Relaxed point defects in Fe5Ir4 (I4/mmm)

Each is one defect in a periodic cell, named by the atoms that it adds and removes. Nearby atoms may have rearranged, and its site needn't be the most stable one. Unless it was free, the lattice is the bulk crystal's, which may come from another functional.

V in place of one Fe atom (Fe39Ir32V, net moment 4.1 μB), relaxed in r2SCAN:
72
Lattice="0 8.1254 7.1035 8.2301 0 -7.1035 16.4602 16.2508 -14.207" pbc="T T T"
Fe 21.933 16.246 -17.736
Fe 20.572 14.896 -15.975
Fe 20.565 17.615 -15.973
Fe 23.319 20.317 -15.986
Fe 16.46 10.831 -14.207
Fe 16.46 13.547 -14.207
Fe 16.46 16.196 -14.207
Fe 19.197 16.262 -14.207
Ir 21.94 18.987 -14.207
Ir 15.123 9.449 -12.425
Fe 15.089 12.192 -12.428
Ir 15.114 14.924 -12.422
Ir 17.806 14.924 -12.422
Ir 17.8 17.595 -12.437
Fe 20.578 20.307 -12.438
Fe 13.703 8.12 -10.678
Ir 13.682 10.851 -10.66
Ir 13.671 13.521 -10.655
Fe 16.46 13.545 -10.66
Fe 16.46 16.251 -10.664
Ir 19.239 18.977 -10.65
Ir 19.249 21.646 -10.656
Fe 16.46 18.963 -10.649
Fe 12.349 6.771 -8.871
Fe 12.356 9.49 -8.87
Fe 12.343 12.182 -8.872
Fe 15.083 12.199 -8.899
Ir 15.128 14.911 -8.879
Ir 15.123 17.575 -8.886
Ir 17.797 17.575 -8.886
Fe 17.832 20.317 -8.883
Ir 17.806 23.049 -8.889
V 8.23 2.631 -7.103
Fe 8.23 5.406 -7.103
Fe 8.23 8.124 -7.103
Fe 10.975 8.132 -7.103
Ir 10.981 10.861 -7.103
Ir 13.706 10.874 -7.103
Ir 11.008 13.521 -7.103
Ir 13.687 13.526 -7.103
Fe 13.716 16.257 -7.103
Ir 6.89 1.344 -5.334
Fe 6.853 4.073 -5.307
Ir 6.898 6.785 -5.328
Ir 9.562 6.785 -5.328
Ir 9.567 9.449 -5.321
Fe 9.602 12.192 -5.324
Fe 12.343 12.182 -5.335
Fe 12.342 14.896 -5.336
Fe 12.335 17.615 -5.337
Ir 5.441 5.396 -3.552
Fe 8.23 10.837 -3.558
Ir 11.009 10.851 -3.557
Ir 11.019 13.521 -3.551
Ir 5.452 2.726 -3.547
Fe 8.23 5.419 -3.547
Fe 8.23 8.126 -3.543
Fe 10.988 16.246 -3.529
Fe 4.117 4.057 -1.769
Ir 6.884 6.798 -1.785
Ir 6.89 9.47 -1.77
Ir 9.57 9.47 -1.77
Fe 9.607 12.199 -1.796
Ir 9.562 14.911 -1.776
Ir 2.754 2.749 0
Ir 2.774 5.4 0
Ir 5.452 5.396 0
Fe 5.493 8.136 0
Fe 1.377 4.073 1.796
Fe 4.119 6.771 1.768
Fe 4.126 9.49 1.766
Fe 2.758 8.12 3.529

V in place of one Ir atom (Fe40Ir31V), relaxed in r2SCAN:
72
Lattice="0 8.1254 7.1035 8.2301 0 -7.1035 16.4602 16.2508 -14.207" pbc="T T T"
Fe 21.949 16.252 -17.767
Fe 20.581 14.884 -15.995
Fe 20.591 17.573 -16.027
Fe 23.316 20.312 -15.972
Fe 16.462 8.135 -14.207
Fe 19.245 16.196 -14.207
V 19.199 18.879 -14.207
Ir 21.801 18.965 -14.207
Ir 17.86 17.633 -12.508
Ir 15.121 9.482 -12.438
Fe 15.086 12.186 -12.442
Ir 15.125 14.92 -12.443
Ir 17.795 14.928 -12.437
Fe 20.569 20.315 -12.421
Ir 13.693 10.864 -10.659
Ir 13.692 13.522 -10.67
Fe 16.464 13.551 -10.656
Fe 16.457 16.249 -10.657
Fe 16.47 18.954 -10.665
Ir 19.241 18.991 -10.658
Ir 19.232 21.653 -10.656
Fe 13.719 8.126 -10.647
Fe 12.339 6.765 -8.871
Fe 12.351 9.483 -8.887
Fe 12.344 12.189 -8.886
Fe 15.081 12.198 -8.887
Ir 15.118 14.931 -8.877
Ir 15.121 17.607 -8.872
Ir 17.798 17.585 -8.884
Fe 17.833 20.313 -8.88
Ir 17.795 23.053 -8.873
Fe 10.979 8.126 -7.103
Ir 11.013 10.851 -7.103
Ir 13.677 10.857 -7.103
Ir 11.007 13.511 -7.103
Ir 13.683 13.523 -7.103
Fe 13.718 16.256 -7.103
Fe 16.456 18.96 -7.103
Fe 16.456 21.666 -7.103
Ir 6.907 1.338 -5.327
Fe 6.851 4.073 -5.32
Ir 6.888 6.805 -5.33
Ir 9.578 6.792 -5.342
Ir 9.568 9.46 -5.323
Fe 9.603 12.188 -5.327
Fe 12.344 12.189 -5.321
Fe 12.351 14.884 -5.315
Fe 12.361 17.573 -5.283
Fe 8.234 5.425 -3.551
Fe 8.227 8.123 -3.55
Ir 11.002 13.528 -3.551
Fe 10.963 16.253 -3.554
Ir 5.463 2.738 -3.548
Ir 5.462 5.396 -3.537
Fe 8.24 10.828 -3.542
Ir 11.011 10.865 -3.549
Fe 4.109 4.064 -1.786
Ir 6.895 6.795 -1.764
Ir 6.907 9.463 -1.776
Fe 9.581 12.202 -1.793
Ir 9.578 14.917 -1.762
Ir 9.63 9.508 -1.699
Fe 0.009 0.014 0
Ir 2.764 5.317 0
Ir 5.431 5.378 0
Fe 5.491 8.124 0
Fe 8.197 10.856 0
Fe 8.222 13.552 0
Fe 1.351 4.077 1.793
Fe 4.109 6.765 1.767
Fe 4.121 9.483 1.783
Fe 2.733 8.127 3.554
